Relaxed structures: Zr2GeAsTe2

In Zr2GeAsTe2, a fraction x of the Ge atoms was replaced by Si. Every composition used one cell of 12 atoms with 2 of these sites, and the atoms and the lattice relaxed.

Zr2GeAsTe2 (P-4m2), relaxed in rev-vdW-DF2 (Quantum ESPRESSO):
{"group": "P-4m2", "cell": {"a": 3.912, "c": 8.615}, "sites": [["As", "1b", 0.5, 0.5, 0], ["Ge", "1a", 0, 0, 0], ["Te", "2g", 0, 0.5, 0.3765], ["Zr", "2g", 0, 0.5, 0.7575]]}

Zr2SiAsTe2 (P-4m2), relaxed in rev-vdW-DF2 (Quantum ESPRESSO):
{"group": "P-4m2", "cell": {"a": 3.752, "c": 9.781}, "sites": [["As", "1b", 0.5, 0.5, 0], ["Si", "1a", 0, 0, 0], ["Te", "2g", 0, 0.5, 0.352], ["Zr", "2g", 0, 0.5, 0.787]]}

Zr2SiAsTe2 (P-4m2), relaxed in r2SCAN+D3(BJ) (VASP):
{"group": "P-4m2", "cell": {"a": 3.727, "c": 9.919}, "sites": [["As", "1b", 0.5, 0.5, 0], ["Si", "1a", 0, 0, 0], ["Te", "2g", 0, 0.5, 0.3473], ["Zr", "2g", 0, 0.5, 0.7909]]}
